Relaxed structures from a DFT study of Mn at the coincidence interface of Mo(110) with Ti-terminated TiN(111)

They can include metastable forms and reference structures, such as a clean host or a free molecule. Learned potentials proposed many of the starting structures, and made any amorphous part.

A slab (MnMo83N39Ti52, net moment 10.9 μB), relaxed in r2SCAN with the first 40 atoms held:
175
Lattice="7.2762 2.5725 0 -1.819 12.8626 0 0 0 33.65" pbc="T T F"
N 1.835 0.884 12.577
N 0.319 3.456 12.578
N 3.259 3.461 12.578
N 6.189 3.461 12.577
N 1.681 6.017 12.583
N 4.643 6.024 12.578
N 0.082 8.575 12.595
N 3.031 8.578 12.595
N 5.992 8.583 12.59
N -1.424 11.161 12.583
N 1.496 11.155 12.588
N 4.421 11.15 12.592
N 2.935 13.741 12.579
Ti 1.846 2.611 13.77
Ti 4.768 2.605 13.777
Ti 0.226 5.182 13.75
Ti 3.209 5.189 13.752
Ti 6.176 5.189 13.76
Ti 1.546 7.737 13.759
Ti 4.521 7.745 13.751
Ti -0.001 10.304 13.781
Ti 2.92 10.304 13.777
Ti 5.861 10.306 13.769
Ti -1.424 12.889 13.78
Ti 1.472 12.885 13.781
Ti 4.369 12.88 13.781
Mo 1.382 1.33 16.116
Mo 5.931 3.897 16.137
Mo -0.294 6.532 16.12
Mo 2.426 6.517 16.117
Mo 5.132 6.501 16.129
Mo -1.203 9.114 16.118
Mo 1.534 9.121 16.127
Mo 4.26 9.118 16.127
Mo 0.562 11.66 16.099
Mo 3.323 11.675 16.106
Mo 2.311 14.204 16.103
Mo 5.072 14.217 16.098
Mo 0.544 3.909 16.151
Mo 3.229 3.897 16.155
Ti 1.795 2.604 6.5
Ti 4.732 2.603 6.501
Ti 0.252 5.179 6.499
Ti 3.193 5.178 6.499
Ti 6.132 5.177 6.5
Ti 1.647 7.751 6.5
Ti 4.588 7.751 6.5
Ti 0.105 10.322 6.502
Ti 3.043 10.323 6.502
Ti 5.983 10.323 6.501
Ti -1.427 12.893 6.501
Ti 1.509 12.894 6.502
Ti 4.445 12.894 6.502
N 0.342 1.745 7.635
N 3.278 1.745 7.637
N 1.742 4.318 7.634
N 4.68 4.319 7.634
N 0.196 6.888 7.636
N 3.137 6.89 7.635
N 6.078 6.891 7.634
N 1.591 9.459 7.639
N 4.531 9.46 7.637
N 0.055 12.033 7.64
N 2.992 12.032 7.64
N 5.929 12.031 7.64
N 4.395 14.606 7.638
Ti 1.824 0.884 8.855
Ti 0.289 3.459 8.851
Ti 3.228 3.459 8.852
Ti 6.165 3.458 8.854
Ti 1.683 6.03 8.852
Ti 4.625 6.031 8.851
Ti 0.136 8.598 8.857
Ti 3.076 8.599 8.855
Ti 6.017 8.601 8.854
Ti -1.401 11.171 8.857
Ti 1.536 11.17 8.858
Ti 4.473 11.169 8.858
Ti 2.94 13.745 8.856
N 1.789 2.6 10.114
N 4.723 2.6 10.116
N 0.242 5.168 10.114
N 3.186 5.169 10.113
N 6.127 5.171 10.112
N 1.625 7.738 10.118
N 4.571 7.739 10.115
N 0.079 10.311 10.122
N 3.017 10.31 10.122
N 5.958 10.31 10.121
N -1.441 12.889 10.118
N 1.49 12.887 10.12
N 4.422 12.885 10.121
Ti 0.354 1.742 11.386
Ti 3.289 1.742 11.386
Ti 1.744 4.31 11.38
Ti 4.69 4.313 11.383
Ti 0.168 6.868 11.377
Ti 3.118 6.874 11.375
Ti 6.07 6.878 11.376
Ti 1.562 9.44 11.381
Ti 4.5 9.439 11.379
Ti 0.05 12.024 11.383
Ti 2.976 12.02 11.382
Ti 5.905 12.016 11.381
Ti 4.399 14.601 11.385
Mo -0.368 2.646 18.347
Mo 2.362 2.64 18.344
Mo 5.094 2.641 18.331
Mo 0.579 7.798 18.345
Mo -0.347 10.375 18.317
Mo 2.389 10.374 18.325
Mo 5.123 10.373 18.331
Mo -1.27 12.935 18.323
Mo 1.463 12.939 18.315
Mo 4.195 12.945 18.317
Mo 1.465 5.224 18.368
Mo 4.185 5.22 18.365
Mo 3.305 7.796 18.354
Mo 6.024 7.799 18.371
Mo 1.463 1.361 20.554
Mo 0.561 3.932 20.571
Mo 3.288 3.932 20.566
Mo 6.016 3.928 20.567
Mo -0.353 6.512 20.566
Mo 2.378 6.511 20.57
Mo 5.108 6.507 20.57
Mo -1.256 9.084 20.558
Mo 1.47 9.083 20.554
Mo 4.194 9.089 20.567
Mo 0.56 11.653 20.558
Mo 3.292 11.656 20.558
Mo 2.374 14.223 20.558
Mo 5.105 14.223 20.558
Mo -0.351 2.647 22.797
Mo 2.379 2.642 22.803
Mo 5.103 2.648 22.793
Mo 1.469 5.223 22.793
Mo 4.196 5.222 22.796
Mo 0.56 7.803 22.802
Mo 3.29 7.799 22.795
Mo 6.019 7.797 22.794
Mo -0.347 10.366 22.79
Mo 2.382 10.372 22.796
Mo 5.112 10.369 22.794
Mo -1.263 12.935 22.798
Mo 1.464 12.94 22.791
Mo 4.197 12.94 22.79
Mo 1.468 1.363 25.028
Mo 0.558 3.934 25.034
Mo 3.283 3.935 25.027
Mo 6.011 3.935 25.035
Mo -0.344 6.51 25.027
Mo 2.38 6.509 25.034
Mo 5.107 6.508 25.036
Mo 1.469 9.082 25.029
Mo 4.203 9.082 25.036
Mo 3.278 11.643 25.011
Mo 0.559 11.654 25.034
Mo 5.116 14.237 25.01
Mo -1.279 9.1 25.058
Mo 2.397 14.209 25.057
Mo 2.397 10.399 27.149
Mo -1.279 12.909 27.148
Mo -0.339 2.641 27.152
Mo 2.382 2.647 27.164
Mo 5.072 2.704 27.152
Mo 1.471 5.223 27.154
Mo 4.199 5.233 27.162
Mo 0.556 7.799 27.163
Mo 3.278 7.805 27.152
Mo 6.018 7.786 27.162
Mo -0.284 10.347 27.152
Mo 5.141 10.315 27.152
Mo 1.401 12.96 27.151
Mn 4.197 12.941 27.273

A slab (MnMo83N39Ti52, net moment 11 μB), relaxed in r2SCAN with the first 40 atoms held:
175
Lattice="7.2762 2.5725 0 -1.819 12.8626 0 0 0 33.65" pbc="T T F"
N 1.835 0.884 12.577
N 0.319 3.456 12.578
N 3.259 3.461 12.578
N 6.189 3.461 12.577
N 1.681 6.017 12.583
N 4.643 6.024 12.578
N 0.082 8.575 12.595
N 3.031 8.578 12.595
N 5.992 8.583 12.59
N -1.424 11.161 12.583
N 1.496 11.155 12.588
N 4.421 11.15 12.592
N 2.935 13.741 12.579
Ti 1.846 2.611 13.77
Ti 4.768 2.605 13.777
Ti 0.226 5.182 13.75
Ti 3.209 5.189 13.752
Ti 6.176 5.189 13.76
Ti 1.546 7.737 13.759
Ti 4.521 7.745 13.751
Ti -0.001 10.304 13.781
Ti 2.92 10.304 13.777
Ti 5.861 10.306 13.769
Ti -1.424 12.889 13.78
Ti 1.472 12.885 13.781
Ti 4.369 12.88 13.781
Mo 1.382 1.33 16.116
Mo 5.931 3.897 16.137
Mo -0.294 6.532 16.12
Mo 2.426 6.517 16.117
Mo 5.132 6.501 16.129
Mo -1.203 9.114 16.118
Mo 1.534 9.121 16.127
Mo 4.26 9.118 16.127
Mo 0.562 11.66 16.099
Mo 3.323 11.675 16.106
Mo 2.311 14.204 16.103
Mo 5.072 14.217 16.098
Mo 0.544 3.909 16.151
Mo 3.229 3.897 16.155
Ti 1.794 2.604 6.5
Ti 4.732 2.603 6.501
Ti 0.252 5.179 6.499
Ti 3.193 5.178 6.5
Ti 6.132 5.177 6.5
Ti 1.647 7.751 6.501
Ti 4.588 7.751 6.5
Ti 0.105 10.322 6.502
Ti 3.043 10.323 6.502
Ti 5.983 10.323 6.502
Ti -1.427 12.893 6.501
Ti 1.509 12.894 6.502
Ti 4.445 12.894 6.502
N 0.342 1.745 7.635
N 3.278 1.745 7.637
N 1.742 4.319 7.634
N 4.68 4.318 7.634
N 0.196 6.888 7.636
N 3.137 6.89 7.635
N 6.078 6.891 7.634
N 1.591 9.459 7.639
N 4.531 9.46 7.638
N 0.055 12.033 7.64
N 2.991 12.032 7.641
N 5.929 12.031 7.64
N 4.395 14.606 7.639
Ti 1.824 0.884 8.855
Ti 0.289 3.459 8.851
Ti 3.228 3.459 8.852
Ti 6.165 3.458 8.854
Ti 1.683 6.03 8.852
Ti 4.625 6.031 8.851
Ti 0.136 8.598 8.857
Ti 3.076 8.599 8.855
Ti 6.017 8.601 8.854
Ti -1.401 11.171 8.857
Ti 1.536 11.17 8.857
Ti 4.473 11.169 8.858
Ti 2.94 13.745 8.856
N 1.789 2.6 10.114
N 4.723 2.6 10.116
N 0.241 5.168 10.114
N 3.186 5.169 10.113
N 6.127 5.171 10.113
N 1.625 7.738 10.118
N 4.571 7.739 10.115
N 0.079 10.311 10.122
N 3.017 10.31 10.122
N 5.958 10.31 10.121
N -1.441 12.889 10.118
N 1.49 12.887 10.12
N 4.422 12.885 10.121
Ti 0.354 1.742 11.386
Ti 3.289 1.742 11.386
Ti 1.744 4.31 11.38
Ti 4.69 4.313 11.383
Ti 0.168 6.868 11.377
Ti 3.118 6.873 11.375
Ti 6.07 6.878 11.377
Ti 1.562 9.44 11.381
Ti 4.5 9.439 11.379
Ti 0.05 12.024 11.383
Ti 2.976 12.02 11.382
Ti 5.905 12.016 11.382
Ti 4.4 14.601 11.385
Mo 2.362 2.641 18.341
Mo 5.093 2.641 18.332
Mo 0.579 7.796 18.343
Mo -0.346 10.373 18.318
Mo 2.389 10.374 18.323
Mo 5.124 10.371 18.331
Mo -1.271 12.934 18.321
Mo 1.461 12.938 18.316
Mo 4.195 12.944 18.316
Mo -0.368 2.644 18.353
Mo 1.465 5.225 18.37
Mo 4.183 5.222 18.362
Mo 3.304 7.797 18.357
Mo 6.023 7.796 18.369
Mo 1.464 1.359 20.558
Mo 0.561 3.933 20.568
Mo 3.284 3.929 20.568
Mo 6.011 3.93 20.564
Mo -0.353 6.512 20.571
Mo 2.381 6.507 20.577
Mo 5.107 6.507 20.572
Mo -1.256 9.083 20.556
Mo 1.47 9.085 20.56
Mo 4.196 9.085 20.565
Mo 0.557 11.655 20.558
Mo 3.292 11.655 20.555
Mo 2.372 14.22 20.552
Mo 5.106 14.223 20.552
Mo 2.379 2.648 22.792
Mo 5.105 2.645 22.78
Mo -0.346 2.651 22.785
Mo 1.471 5.224 22.796
Mo 4.211 5.212 22.813
Mo 0.559 7.797 22.798
Mo 3.287 7.796 22.798
Mo 6.02 7.794 22.797
Mo -0.351 10.367 22.79
Mo 2.378 10.367 22.793
Mo 5.106 10.369 22.8
Mo -1.273 12.947 22.805
Mo 1.466 12.937 22.787
Mo 4.194 12.941 22.788
Mo 1.472 1.363 25.027
Mo 0.545 3.909 25.031
Mo 3.286 3.932 25.031
Mn 6.017 3.933 24.997
Mo -0.346 6.503 25.041
Mo 2.379 6.504 25.034
Mo 5.108 6.507 25.031
Mo -1.263 9.083 25.035
Mo 1.466 9.083 25.036
Mo 4.196 9.084 25.038
Mo 0.557 11.659 25.026
Mo 3.281 11.661 25.034
Mo 5.105 14.225 25.023
Mo 2.393 14.25 25.025
Mo 4.238 5.195 27.106
Mo -1.297 12.966 27.103
Mo 2.381 2.649 27.159
Mo 5.088 2.622 27.171
Mo -0.326 2.676 27.172
Mo 1.475 5.219 27.162
Mo 0.558 7.796 27.157
Mo 3.285 7.787 27.154
Mo 6.043 7.788 27.158
Mo -0.353 10.377 27.153
Mo 2.372 10.368 27.156
Mo 5.103 10.369 27.153
Mo 1.465 12.943 27.16
Mo 4.169 12.947 27.156

A slab (MnMo84N39Ti52, net moment 10.6 μB), relaxed in r2SCAN with the first 40 atoms held:
176
Lattice="7.2762 2.5725 0 -1.819 12.8626 0 0 0 33.65" pbc="T T F"
N 1.835 0.884 12.577
N 0.319 3.456 12.578
N 3.259 3.461 12.578
N 6.189 3.461 12.577
N 1.681 6.017 12.583
N 4.643 6.024 12.578
N 0.082 8.575 12.595
N 3.031 8.578 12.595
N 5.992 8.583 12.59
N -1.424 11.161 12.583
N 1.496 11.155 12.588
N 4.421 11.15 12.592
N 2.935 13.741 12.579
Ti 1.846 2.611 13.77
Ti 4.768 2.605 13.777
Ti 0.226 5.182 13.75
Ti 3.209 5.189 13.752
Ti 6.176 5.189 13.76
Ti 1.546 7.737 13.759
Ti 4.521 7.745 13.751
Ti -0.001 10.304 13.781
Ti 2.92 10.304 13.777
Ti 5.861 10.306 13.769
Ti -1.424 12.889 13.78
Ti 1.472 12.885 13.781
Ti 4.369 12.88 13.781
Mo 1.382 1.33 16.116
Mo 5.931 3.897 16.137
Mo -0.294 6.532 16.12
Mo 2.426 6.517 16.117
Mo 5.132 6.501 16.129
Mo -1.203 9.114 16.118
Mo 1.534 9.121 16.127
Mo 4.26 9.118 16.127
Mo 0.562 11.66 16.099
Mo 3.323 11.675 16.106
Mo 2.311 14.204 16.103
Mo 5.072 14.217 16.098
Mo 0.544 3.909 16.151
Mo 3.229 3.897 16.155
Mn 1.586 11.246 4.375
Ti 1.795 2.601 6.498
Ti 4.728 2.599 6.492
Ti 0.257 5.174 6.489
Ti 3.189 5.181 6.494
Ti 6.131 5.18 6.486
Ti 4.583 7.748 6.494
Ti 1.65 7.767 6.488
Ti 0.114 10.335 6.527
Ti 3.033 10.328 6.532
Ti 5.979 10.326 6.495
Ti -1.405 12.881 6.486
Ti 1.509 12.888 6.537
Ti 4.431 12.881 6.484
N 0.34 1.741 7.625
N 3.277 1.756 7.64
N 1.742 4.316 7.63
N 4.68 4.317 7.626
N 0.196 6.889 7.625
N 3.133 6.891 7.629
N 6.077 6.892 7.627
N 4.539 9.455 7.637
N 5.919 12.03 7.633
N 4.398 14.604 7.623
N 1.59 9.457 7.651
N 0.053 12.033 7.657
N 2.996 12.033 7.657
Ti 0.288 3.457 8.845
Ti 3.23 3.459 8.85
Ti 6.165 3.458 8.844
Ti 1.682 6.031 8.848
Ti 4.625 6.031 8.845
Ti 6.016 8.601 8.848
Ti 1.823 0.89 8.861
Ti 0.133 8.596 8.856
Ti 3.08 8.596 8.86
Ti -1.407 11.168 8.857
Ti 1.534 11.168 8.883
Ti 4.479 11.168 8.861
Ti 2.941 13.75 8.858
N 1.788 2.604 10.114
N 4.723 2.604 10.114
N 0.242 5.167 10.111
N 3.187 5.171 10.111
N 6.127 5.171 10.108
N 1.624 7.738 10.117
N 4.574 7.737 10.114
N 0.076 10.309 10.127
N 3.019 10.307 10.129
N 5.959 10.306 10.122
N -1.442 12.889 10.115
N 1.49 12.891 10.126
N 4.42 12.884 10.122
Ti 0.353 1.742 11.383
Ti 3.289 1.741 11.386
Ti 1.744 4.31 11.378
Ti 4.69 4.314 11.381
Ti 0.169 6.868 11.375
Ti 3.117 6.873 11.373
Ti 6.071 6.878 11.374
Ti 1.562 9.438 11.382
Ti 4.5 9.439 11.379
Ti 0.05 12.024 11.385
Ti 2.977 12.02 11.383
Ti 5.906 12.016 11.379
Ti 4.4 14.601 11.382
Mo 2.362 2.641 18.341
Mo 5.093 2.641 18.331
Mo 0.579 7.797 18.343
Mo -0.346 10.374 18.319
Mo 2.39 10.373 18.323
Mo 5.124 10.372 18.331
Mo -1.272 12.935 18.322
Mo 1.461 12.94 18.317
Mo 4.195 12.944 18.316
Mo -0.368 2.645 18.351
Mo 1.465 5.224 18.371
Mo 4.184 5.221 18.363
Mo 3.304 7.796 18.357
Mo 6.023 7.797 18.369
Mo 1.462 1.359 20.56
Mo 0.561 3.932 20.572
Mo 3.287 3.93 20.57
Mo 6.012 3.931 20.565
Mo -0.352 6.513 20.569
Mo 2.378 6.511 20.572
Mo 5.108 6.507 20.573
Mo -1.256 9.084 20.556
Mo 1.471 9.085 20.561
Mo 4.197 9.086 20.565
Mo 0.561 11.653 20.552
Mo 3.291 11.654 20.553
Mo 2.373 14.223 20.556
Mo 5.105 14.224 20.553
Mo -0.35 2.649 22.802
Mo 2.379 2.649 22.799
Mo 5.108 2.648 22.796
Mo 1.469 5.223 22.801
Mo 4.198 5.223 22.802
Mo 0.559 7.796 22.798
Mo 3.288 7.796 22.799
Mo 6.017 7.796 22.8
Mo -0.351 10.368 22.791
Mo 2.378 10.368 22.793
Mo 5.107 10.369 22.796
Mo -1.259 12.938 22.794
Mo 1.469 12.938 22.792
Mo 4.197 12.939 22.791
Mo 1.47 1.361 25.036
Mo 0.56 3.934 25.041
Mo 3.29 3.934 25.039
Mo 6.018 3.934 25.037
Mo -0.352 6.51 25.04
Mo 2.377 6.509 25.041
Mo 5.107 6.508 25.041
Mo -1.261 9.083 25.035
Mo 1.467 9.084 25.036
Mo 4.195 9.083 25.038
Mo 0.559 11.654 25.032
Mo 3.287 11.655 25.033
Mo 2.379 14.225 25.034
Mo 5.107 14.226 25.033
Mo -0.346 2.65 27.163
Mo 2.382 2.649 27.163
Mo 5.11 2.649 27.162
Mo 1.47 5.223 27.163
Mo 4.2 5.223 27.163
Mo 0.556 7.796 27.162
Mo 3.286 7.796 27.163
Mo 6.016 7.796 27.163
Mo -0.353 10.368 27.161
Mo 2.375 10.368 27.161
Mo 5.103 10.369 27.162
Mo -1.258 12.939 27.161
Mo 1.469 12.939 27.161
Mo 4.196 12.94 27.161
